Relaxed point defects in LaO2 (C2/m)

Each is one defect in a periodic cell, named by the atoms that it adds and removes. Nearby atoms may have rearranged, and its site needn't be the most stable one. Unless it was free, the lattice is the bulk crystal's, which may come from another functional.

One interstitial Fe atom (FeLa18O36, charge -4, atomic moments summing to 3.8 μB), loosely relaxed in r2SCAN:
55
Lattice="5.8886 4.1262 6.6308 4.3272 -6.1893 -6.6146 4.3272 6.1893 -6.6146" pbc="T T T"
O 8.801 2.162 -10.44
O 7.655 2.08 -9.486
O 7.61 -2.095 -9.37
La 6.239 4.068 -8.455
La 6.45 0.054 -8.157
La 9.897 1.962 -8.164
O 8.7 4.116 -7.684
O 5.618 -2.082 -7.603
O 5.442 2.075 -7.478
O 8.666 0.037 -7.334
O 12.08 2.182 -7.328
O 6.305 4.128 -5.758
O 13.67 4.137 -5.826
O 9.959 2.045 -5.699
O 6.588 -4.179 -5.609
O 6.458 0.027 -5.633
La 8.517 3.855 -5.424
La 5.58 -2.053 -5.148
La 8.826 0.044 -4.989
La 5.379 2.051 -4.99
La 12.286 2.185 -5.034
La 5.587 6.187 -4.935
O 7.876 2.071 -4.021
O 11.803 4.338 -3.987
Fe 10.249 5.175 -3.906
O 8.593 5.92 -3.939
O 7.846 -2.075 -3.803
O 4.424 -0.079 -3.812
O 11.241 0.042 -3.753
O 4.369 4.165 -3.782
O 6.703 -2.089 -2.832
O 10.098 0.047 -2.777
O 3.292 0.051 -2.845
O 6.261 2.109 -2.579
O 6.364 6.221 -2.56
O 9.923 4.281 -2.397
O 9.762 8.24 -2.435
La 8.944 2.204 -1.701
La 9.071 -2.128 -1.537
La 5.638 -0.018 -1.544
La 2.27 2.022 -1.476
La 8.771 6.292 -1.462
La 5.515 4.2 -1.443
O 1.235 0.001 -1.076
O 7.983 0.092 -1.055
O 7.737 4.117 -0.805
O 4.545 1.882 -0.642
O 9.302 2.195 0.637
O 5.997 -0.388 0.929
O 5.576 4.14 1.04
O 8.969 6.244 0.99
La 8.317 0.125 1.324
La 7.956 4.057 1.525
La 4.811 1.999 1.781
O 7.218 1.975 2.32

One interstitial Fe atom (FeLa18O36, charge -3, atomic moments summing to 4.7 μB), loosely relaxed in r2SCAN:
55
Lattice="5.8886 4.1262 6.6308 4.3272 -6.1893 -6.6146 4.3272 6.1893 -6.6146" pbc="T T T"
O 8.918 2.07 -10.467
O 7.765 2.049 -9.518
O 7.604 -2.077 -9.393
La 6.358 4.116 -8.344
La 6.401 0.079 -8.202
La 9.958 1.971 -8.181
O 8.706 4.081 -7.666
O 5.496 -2.026 -7.472
O 5.343 2.097 -7.47
O 8.609 0.088 -7.37
O 6.425 4.071 -5.75
O 13.759 4.08 -5.846
O 9.993 2.04 -5.736
O 6.69 -4.057 -5.576
O 6.446 0.062 -5.599
La 8.651 3.916 -5.361
La 5.499 -1.997 -5.058
La 5.322 2.065 -5.09
La 12.354 2.232 -5.102
La 8.8 0.056 -5.017
La 5.748 6.191 -4.95
O 8.439 6.068 -4.142
O 11.753 4.209 -4.01
O 7.805 -2.024 -3.759
O 4.426 0.03 -3.767
O 7.75 2.089 -3.789
O 4.388 4.135 -3.781
Fe 10.298 5.473 -3.84
O 11.268 0.147 -3.741
O 11.119 7.057 -3.609
O 6.667 -2.054 -2.792
O 3.309 0.055 -2.777
O 10.134 0.161 -2.767
O 6.626 2.131 -2.804
O 9.783 4.245 -2.435
O 6.426 6.16 -2.443
La 9.231 -2.013 -1.627
La 5.695 -0.052 -1.515
La 8.998 2.235 -1.498
La 5.479 4.244 -1.455
La 2.297 2.087 -1.436
La 8.676 6.075 -1.423
O 8.086 0.067 -1.059
O 8.029 8.335 -0.974
O 1.426 0.082 -0.819
O 4.651 1.956 -0.739
O 7.696 4.087 -0.665
O 6.009 -0.516 0.737
O 5.45 4.251 0.916
O 9.056 2.169 0.993
O 8.894 6.185 1.003
La 8.368 -0.096 1.351
La 4.713 2.106 1.694
La 7.786 4.167 1.729
O 6.261 3.262 3.385

One interstitial Fe atom (FeLa18O36, charge -1, atomic moments summing to 2.8 μB), loosely relaxed in r2SCAN:
55
Lattice="5.8886 4.1262 6.6308 4.3272 -6.1893 -6.6146 4.3272 6.1893 -6.6146" pbc="T T T"
O 8.849 2.086 -10.454
O 7.687 2.107 -9.515
O 7.573 -2.044 -9.405
La 6.364 4.099 -8.301
La 9.961 1.966 -8.205
La 6.435 0.078 -8.146
O 8.712 4.094 -7.647
O 5.456 -2.026 -7.495
O 5.335 2.059 -7.456
O 8.646 0.067 -7.391
O 6.366 4.06 -5.776
O 13.684 4.1 -5.833
O 9.988 2.032 -5.724
O 6.652 -4.101 -5.587
O 6.457 0.041 -5.624
La 8.555 3.804 -5.386
La 5.494 -2.007 -5.069
La 5.283 2.027 -5.076
La 12.327 2.198 -5.113
La 8.808 0.013 -5.026
La 5.655 6.174 -4.967
O 8.502 5.915 -4.089
O 11.694 4.332 -4.017
Fe 10.238 5.362 -3.927
O 7.819 -2.06 -3.776
O 4.413 0.001 -3.759
O 7.725 2.047 -3.786
O 4.358 4.13 -3.791
O 11.244 0.106 -3.743
O 10.825 6.95 -3.539
O 6.683 -2.063 -2.809
O 3.283 0.031 -2.787
O 10.112 0.112 -2.769
O 6.605 2.103 -2.803
O 9.792 4.273 -2.568
O 6.445 6.184 -2.524
La 9.206 -2.038 -1.623
La 5.664 -0.056 -1.543
La 2.278 2.083 -1.461
La 8.983 2.203 -1.519
La 5.51 4.238 -1.494
La 8.717 6.119 -1.445
O 8.05 0.061 -1.037
O 8.014 8.329 -0.961
O 1.345 0.062 -0.85
O 4.636 1.934 -0.755
O 7.75 4.109 -0.725
O 5.99 -0.509 0.846
O 5.475 4.194 0.909
O 9.025 2.173 0.97
O 8.869 6.21 0.99
La 8.356 -0.052 1.338
La 4.65 2.104 1.64
La 7.795 4.166 1.685
O 6.306 3.023 3.361

One interstitial Fe atom (FeLa18O36, charge +1, atomic moments summing to 4.7 μB), loosely relaxed in r2SCAN:
55
Lattice="5.8886 4.1262 6.6308 4.3272 -6.1893 -6.6146 4.3272 6.1893 -6.6146" pbc="T T T"
O 8.854 2.063 -10.436
O 7.742 1.995 -9.439
La 6.612 0.013 -8.22
La 9.936 2.075 -8.092
O 5.332 2.236 -8.119
La 6.803 4.253 -8.133
O 5.593 -2.052 -7.641
O 8.914 -0.023 -7.483
O 9.058 4.278 -7.4
O 12.11 2.028 -7.301
O 6.448 -4.151 -5.76
O 6.501 0.129 -5.82
O 6.579 4.044 -5.751
O 13.43 4.038 -5.723
O 9.872 2.077 -5.595
La 5.524 -2.01 -5.172
La 8.875 0.001 -5.077
La 5.451 2.087 -5.055
La 5.484 6.107 -5.087
La 12.231 2.043 -4.983
La 8.899 4.133 -4.988
O 7.768 -1.961 -3.833
O 4.501 -0.036 -3.816
O 7.799 2.059 -3.813
O 4.429 4.088 -3.791
O 11.255 4.093 -3.759
O 7.69 6.042 -3.756
Fe 10.693 6.939 -3.269
O 6.66 2.076 -2.853
O 6.678 -2.098 -2.829
O 10.103 -0.058 -2.817
O 3.394 0.087 -2.833
O 3.317 4.104 -2.796
O 10.104 4.124 -2.806
O 6.579 6.16 -2.766
O 9.407 8.138 -2.794
La 9.038 -2.211 -1.563
La 5.739 0.042 -1.628
La 2.216 2.021 -1.579
La 9.125 2.064 -1.62
La 5.598 4.067 -1.497
La 8.721 6.161 -1.361
O 1.173 -0.076 -0.969
O 7.996 -0.038 -0.966
O 4.568 1.958 -0.861
O 7.889 4.031 -0.876
O 9.23 2.06 0.698
O 5.6 4.068 0.958
O 9.043 6.135 0.974
La 8.308 -0.006 1.376
La 4.348 2.147 1.538
O 5.837 0.161 1.573
La 7.957 3.996 1.563
O 7.604 1.98 2.826
O 6.898 6.121 2.808

One interstitial Fe atom (FeLa18O36, charge +3, atomic moments summing to 2.9 μB), loosely relaxed in r2SCAN:
55
Lattice="5.8886 4.1262 6.6308 4.3272 -6.1893 -6.6146 4.3272 6.1893 -6.6146" pbc="T T T"
O 8.849 2.082 -10.441
O 7.697 2.08 -9.483
O 7.62 -2.069 -9.425
O 5.351 2.04 -8.171
La 6.683 4.194 -8.164
La 6.699 -0.055 -8.121
La 9.961 2.107 -8.134
O 5.539 -2.041 -7.576
O 8.954 0.013 -7.488
O 12.256 2.086 -7.492
O 8.952 4.24 -7.448
O 6.545 0.119 -5.763
O 6.508 4.011 -5.784
O 6.505 -4.138 -5.743
O 13.42 4.102 -5.723
O 9.97 2.127 -5.636
La 5.536 -2.01 -5.122
La 8.914 0.025 -5.061
La 8.78 4.06 -5.068
La 5.5 6.144 -5.098
O 10.11 6.212 -5.059
La 5.427 2.056 -4.991
La 12.285 2.091 -5.044
O 7.84 -2.056 -3.806
O 4.468 -0.01 -3.789
O 7.8 2.059 -3.789
O 4.418 4.117 -3.787
O 7.763 6.173 -3.748
O 11.192 4.38 -3.603
Fe 10.674 6.189 -3.299
O 6.714 -2.053 -2.828
O 3.332 0.005 -2.829
O 10.114 0 -2.806
O 6.665 2.073 -2.828
O 9.96 4.121 -2.81
O 6.61 6.171 -2.791
La 9.062 -2.09 -1.556
La 5.703 0.009 -1.622
La 2.218 2.04 -1.558
La 9.092 2.08 -1.559
La 5.598 4.075 -1.492
La 8.7 6.142 -1.36
O 1.163 -0.064 -0.98
O 8.005 -0.007 -0.949
O 4.587 1.948 -0.851
O 7.881 4.066 -0.845
O 9.14 2.124 0.859
O 5.591 4.105 0.962
O 9.015 6.198 0.96
La 8.321 0.046 1.371
La 4.433 2.117 1.507
La 7.927 4.11 1.573
O 7.061 2.068 2.826
O 6.905 6.192 2.819
O 5.828 1.81 3.618

One interstitial Cl atom (ClLa18O36, charge -1), loosely relaxed in r2SCAN:
55
Lattice="5.8886 4.1262 6.6308 4.3272 -6.1893 -6.6146 4.3272 6.1893 -6.6146" pbc="T T T"
O 8.758 2.052 -10.375
O 7.596 -2.055 -9.425
O 7.611 2.051 -9.412
La 6.576 -0.002 -8.145
La 10.004 2.026 -8.148
La 6.56 4.115 -8.121
O 5.495 -2.051 -7.555
O 5.489 2.051 -7.554
O 9.005 3.995 -7.581
O 8.881 -0.008 -7.51
O 6.579 0.007 -5.709
O 9.969 2.049 -5.662
O 13.361 4.102 -5.652
O 6.459 -4.003 -5.636
O 6.467 3.995 -5.628
La 5.466 -2.032 -5.075
La 8.888 -0.001 -5.075
La 5.461 2.035 -5.068
La 12.286 2.051 -5.061
La 8.916 4.116 -5.086
La 5.444 6.179 -5.077
O 7.851 -2.055 -3.806
O 4.458 0.003 -3.811
O 7.865 2.051 -3.791
O 4.411 4.124 -3.777
O 11.249 4.092 -3.769
O 7.83 6.184 -3.734
O 3.305 0.002 -2.872
O 6.703 -2.054 -2.843
O 10.105 0.03 -2.816
O 6.724 2.062 -2.823
O 10.097 4.127 -2.819
O 6.679 6.185 -2.793
La 8.996 -2.071 -1.531
La 5.689 0.006 -1.527
La 2.22 2.07 -1.512
La 9.067 2.074 -1.525
La 5.673 4.158 -1.537
La 9.063 6.178 -1.517
O 0.949 -0.016 -1.015
O 4.671 2.192 -0.975
O 7.99 0.02 -0.933
O 7.992 4.127 -0.905
O 7.988 8.221 -0.892
Cl 3.404 -0.003 0.002
O 9.037 2.09 0.923
O 5.648 4.134 0.949
O 9.029 6.184 0.934
O 5.859 0.012 1.024
La 4.576 2.069 1.521
La 7.959 4.133 1.545
La 8.023 0.001 1.561
O 6.93 6.186 2.848
O 6.936 2.093 2.861
O 5.763 2.029 3.783

One interstitial Cl atom (ClLa18O36, charge +1), loosely relaxed in r2SCAN:
55
Lattice="5.8886 4.1262 6.6308 4.3272 -6.1893 -6.6146 4.3272 6.1893 -6.6146" pbc="T T T"
O 8.788 2.116 -10.436
O 7.627 2.036 -9.492
O 7.614 -2.054 -9.45
La 9.994 2.058 -8.191
La 6.503 4.113 -8.207
La 6.662 -0.016 -8.084
O 5.573 -2.082 -7.481
O 8.949 -0.012 -7.525
O 5.444 2.057 -7.54
O 8.859 4.142 -7.523
O 9.937 2.023 -5.813
O 6.544 -4.125 -5.666
O 6.606 0.038 -5.715
O 6.457 4.085 -5.745
O 13.342 4.167 -5.664
La 8.674 3.868 -5.194
La 5.552 -1.993 -5.108
La 8.919 0 -5.074
La 5.392 2.041 -5.118
La 12.272 2.075 -5.062
La 5.472 6.168 -5.077
Cl 10.367 5.603 -4.016
O 7.832 -2.021 -3.775
O 4.442 0.013 -3.789
O 7.755 2.008 -3.805
O 4.408 4.111 -3.822
O 7.738 6.132 -3.77
O 10.49 3.059 -3.451
O 6.705 -2.031 -2.803
O 3.299 0.005 -2.831
O 10.118 -0.002 -2.805
O 6.631 2.059 -2.838
O 6.607 6.194 -2.803
O 10.358 4.158 -2.489
La 5.65 0.005 -1.591
La 9.103 2.141 -1.61
La 9.065 -2.046 -1.526
La 2.241 2.061 -1.526
La 5.627 4.105 -1.531
La 8.967 6.212 -1.482
O 8.009 0.064 -0.968
O 1.155 -0.001 -0.905
O 4.578 1.988 -0.851
O 7.898 4.154 -0.9
O 7.973 8.279 -0.921
O 9.151 2.207 0.853
O 5.586 4.129 0.927
O 8.965 6.213 0.929
O 5.768 0.105 1.003
La 8.31 0.171 1.38
La 7.921 4.151 1.537
La 4.494 2.159 1.573
O 6.915 2.159 2.794
O 6.911 6.186 2.825
O 5.786 2.15 3.773

One interstitial Cl atom (ClLa18O36, charge +3), loosely relaxed in r2SCAN:
55
Lattice="5.8886 4.1262 6.6308 4.3272 -6.1893 -6.6146 4.3272 6.1893 -6.6146" pbc="T T T"
O 8.803 2.074 -10.403
O 7.654 2.089 -9.452
La 6.6 -0.015 -8.138
La 9.976 2.069 -8.145
La 6.597 4.149 -8.129
O 5.421 2.075 -7.647
O 5.536 -2.083 -7.502
O 8.898 -0.004 -7.541
O 8.932 4.184 -7.459
O 6.555 -4.098 -5.657
O 6.55 0.05 -5.731
O 9.952 2.051 -5.724
O 6.573 4.068 -5.697
O 13.417 4.103 -5.687
La 5.515 -2.003 -5.095
La 8.884 0.009 -5.11
La 5.462 2.048 -5.113
La 12.317 2.028 -5.075
La 8.807 3.933 -5.065
La 5.52 6.154 -5.08
Cl 10.31 6.143 -3.909
O 7.814 -1.979 -3.779
O 4.453 0.023 -3.788
O 11.231 0.003 -3.759
O 7.816 2.004 -3.789
O 4.441 4.082 -3.8
O 11.193 3.701 -3.668
O 7.719 6.238 -3.72
O 6.699 -2.04 -2.809
O 3.331 0.031 -2.836
O 10.123 -0.012 -2.814
O 6.687 2.049 -2.833
O 3.338 4.081 -2.836
O 6.621 6.182 -2.768
O 10.133 3.863 -2.747
La 5.661 0.013 -1.604
La 9.059 -2.051 -1.518
La 9.064 2.045 -1.517
La 2.246 2.053 -1.499
La 5.635 4.101 -1.52
La 8.943 6.187 -1.426
O 1.201 0.002 -0.86
O 7.986 -0.007 -0.91
O 7.967 4.112 -0.918
O 7.983 8.264 -0.911
O 4.591 2 -0.829
O 9.094 2.116 0.909
O 5.612 4.156 0.9
O 9.017 6.181 0.931
O 5.65 0.027 1.069
La 8.336 0.028 1.445
La 7.963 4.158 1.523
La 4.463 2.255 1.558
O 6.943 2.338 2.871
O 5.87 2.389 3.788

One interstitial Cl atom (ClLa36O72, atomic moments summing to 0.9 μB), relaxed in r2SCAN:
109
Lattice="0 -12.3785 0 -9.2939 -6.1893 -6.6362 1.8438 0 -13.2399" pbc="T T T"
La -6.328 -14.397 -18.327
La -6.334 -10.356 -18.327
La -6.332 -6.188 -18.256
O -7.361 -16.499 -17.034
O -3.934 -14.413 -17.022
O -7.382 -12.378 -17.02
O -3.935 -10.342 -17.023
O -7.361 -8.256 -17.033
O -4.005 -6.19 -16.978
O -5.079 -14.436 -16.066
O -5.081 -10.322 -16.067
O -5.13 -6.191 -15.998
La -6.129 -16.497 -14.773
La -2.721 -14.437 -14.771
La -6.127 -12.378 -14.776
La -2.724 -10.321 -14.772
La -6.127 -8.262 -14.771
La -2.732 -6.189 -14.782
O -7.209 -14.434 -14.174
O -3.8 -12.379 -14.162
O -7.209 -10.322 -14.172
O -0.4 -10.319 -14.16
O -3.798 -8.262 -14.166
O -7.199 -6.19 -14.159
O -0.405 -6.191 -14.179
O -3.799 -4.116 -14.165
O -0.398 -2.059 -14.161
O -6.139 -16.495 -12.334
O -2.731 -14.435 -12.327
O -6.138 -12.378 -12.337
O 0.68 -12.38 -12.314
O -2.729 -10.323 -12.326
O -6.14 -8.265 -12.333
O 0.646 -8.246 -12.339
O -2.736 -6.189 -12.339
O 0.644 -4.132 -12.341
La -7.217 -14.437 -11.728
La -3.81 -12.379 -11.724
La -7.216 -10.323 -11.727
La -0.406 -10.311 -11.71
La -3.81 -8.261 -11.728
La -7.206 -6.191 -11.718
La -0.427 -6.188 -11.719
La -3.809 -4.117 -11.725
La -0.409 -2.069 -11.711
O -4.809 -6.189 -10.502
O -8.246 -16.499 -10.41
O -4.859 -14.434 -10.433
O -8.278 -12.379 -10.433
O -1.418 -12.378 -10.442
O -4.858 -10.322 -10.433
O -8.247 -8.258 -10.41
O -1.441 -8.249 -10.438
O -1.44 -4.128 -10.437
O -6.005 -14.415 -9.477
O -2.555 -12.379 -9.479
O -6.004 -10.343 -9.477
O -2.576 -8.258 -9.466
O -5.934 -6.191 -9.521
O -2.575 -4.121 -9.465
O 0.798 -10.319 -9.426
O 0.775 -6.189 -9.42
O 0.797 -2.059 -9.426
La -7.025 -16.426 -8.165
La -3.607 -14.397 -8.172
La -7.041 -12.378 -8.166
La -3.606 -10.358 -8.172
La -7.026 -8.333 -8.163
La -0.238 -8.257 -8.151
La -3.606 -6.188 -8.243
La -0.238 -4.12 -8.153
La -0.215 -12.377 -8.142
O -8.14 -14.421 -7.583
O -8.14 -10.339 -7.581
O -4.633 -8.4 -7.61
O -8.197 -6.191 -7.573
O -4.634 -3.976 -7.609
O -4.726 -12.378 -7.536
O -1.289 -10.322 -7.523
O -1.325 -6.188 -7.549
O -1.289 -2.057 -7.523
Cl -5.892 -6.188 -6.631
O -7.149 -16.355 -5.652
O -3.643 -14.42 -5.678
O -7.056 -12.375 -5.724
O -0.24 -12.378 -5.683
O -3.641 -10.339 -5.678
O -0.246 -8.248 -5.702
O -3.586 -6.186 -5.686
O -0.246 -4.13 -5.703
O -7.148 -8.4 -5.65
La -4.741 -12.379 -5.092
La -1.318 -10.317 -5.084
La -4.755 -8.333 -5.098
La -1.302 -6.19 -5.089
La -4.757 -4.046 -5.095
La -1.321 -2.06 -5.082
O -2.363 -12.377 -3.791
O -2.391 -8.257 -3.811
O -2.392 -4.121 -3.812
O -3.535 -8.258 -2.85
O -3.503 -12.378 -2.825
O -0.096 -10.312 -2.811
O -0.124 -6.19 -2.832
O -3.536 -4.12 -2.85
O -0.096 -2.068 -2.812
La -1.189 -12.379 -1.532
La -1.169 -8.252 -1.538
La -1.17 -4.129 -1.54

One interstitial Cl atom (ClLa36O72, charge +2, atomic moments summing to 0.9 μB), loosely relaxed in r2SCAN:
109
Lattice="0 -12.3785 0 -9.2939 -6.1893 -6.6362 1.8438 0 -13.2399" pbc="T T T"
La -6.337 -14.415 -18.349
La -6.337 -10.353 -18.337
La -6.324 -6.198 -18.333
O -7.348 -16.487 -17.067
O -7.368 -12.386 -17.062
O -7.345 -8.28 -17.062
O -3.963 -14.391 -17.041
O -3.96 -10.386 -17.042
O -4.011 -6.179 -17.017
O -5.098 -14.441 -16.082
O -5.091 -10.331 -16.077
O -5.144 -6.199 -16.053
La -6.136 -16.499 -14.795
La -6.153 -12.387 -14.783
La -6.144 -8.267 -14.783
La -2.755 -14.394 -14.718
La -2.757 -10.393 -14.707
La -2.881 -6.22 -14.678
O -0.491 -6.188 -14.328
O -7.199 -14.45 -14.178
O -7.194 -10.32 -14.185
O -7.201 -6.188 -14.173
O -3.803 -4.122 -14.163
O -3.848 -12.401 -14.122
O -0.391 -10.352 -14.112
O -3.831 -8.286 -14.133
O -0.389 -2.04 -14.118
O 0.632 -8.222 -12.354
O -6.111 -16.514 -12.341
O -2.74 -14.427 -12.301
O -6.165 -12.382 -12.32
O 0.673 -12.385 -12.3
O -2.749 -10.348 -12.293
O -6.127 -8.245 -12.327
O -2.76 -6.197 -12.304
O 0.642 -4.166 -12.349
La -7.155 -14.487 -11.714
La -3.836 -12.391 -11.666
La -7.145 -10.271 -11.715
La -0.413 -10.338 -11.71
La -3.816 -8.283 -11.701
La -7.183 -6.188 -11.734
La -0.433 -6.19 -11.725
La -3.803 -4.104 -11.709
La -0.404 -2.055 -11.709
O -8.232 -16.524 -10.433
O -4.861 -14.462 -10.404
O -8.207 -12.375 -10.429
O -1.467 -12.386 -10.412
O -4.861 -10.31 -10.402
O -1.47 -8.257 -10.431
O -8.238 -8.23 -10.424
O -4.83 -6.188 -10.406
O -1.468 -4.131 -10.435
O 0.819 -10.322 -9.454
O 0.782 -6.194 -9.469
O 0.82 -2.056 -9.451
O -5.987 -14.485 -9.425
O -2.597 -12.38 -9.436
O -5.986 -10.283 -9.42
O -2.589 -8.253 -9.442
O -5.968 -6.191 -9.439
O -2.588 -4.128 -9.448
La -3.631 -14.443 -8.161
La -7.028 -12.389 -8.152
La -0.222 -12.369 -8.191
La -3.632 -10.321 -8.156
La -0.212 -8.293 -8.21
La -3.621 -6.192 -8.238
La -0.209 -4.082 -8.219
La -7.049 -16.517 -8.147
La -7.037 -8.242 -8.14
O -8.148 -14.452 -7.555
O -4.714 -12.388 -7.568
O -8.135 -10.315 -7.55
O -1.295 -6.184 -7.583
O -1.307 -2.047 -7.56
O -1.31 -10.318 -7.55
O -8.106 -6.195 -7.522
O -4.679 -4.204 -7.452
O -4.675 -8.178 -7.445
O -3.689 -10.348 -5.756
O -0.17 -4.065 -5.751
O -7.072 -16.473 -5.696
O -3.67 -14.422 -5.74
O -7.075 -12.383 -5.731
O -0.221 -12.363 -5.726
O -7.065 -8.297 -5.688
O -0.189 -8.29 -5.735
O -3.558 -6.184 -5.44
La -0.904 -6.166 -5.264
La -4.745 -12.387 -5.098
La -1.303 -10.364 -5.105
La -4.83 -8.426 -5.056
La -4.837 -3.964 -5.078
La -1.279 -1.99 -5.132
O -2.379 -12.381 -3.8
Cl -3.144 -6.229 -3.787
O -2.391 -3.732 -3.744
O -2.524 -8.817 -3.631
O -0.1 -6.196 -2.876
O -3.467 -3.756 -2.851
O -3.511 -12.391 -2.829
O -0.071 -10.345 -2.827
O -0.079 -2.038 -2.821
O -3.581 -8.557 -2.725
La -1.155 -12.378 -1.525
La -1.164 -8.303 -1.525
La -1.147 -4.091 -1.509
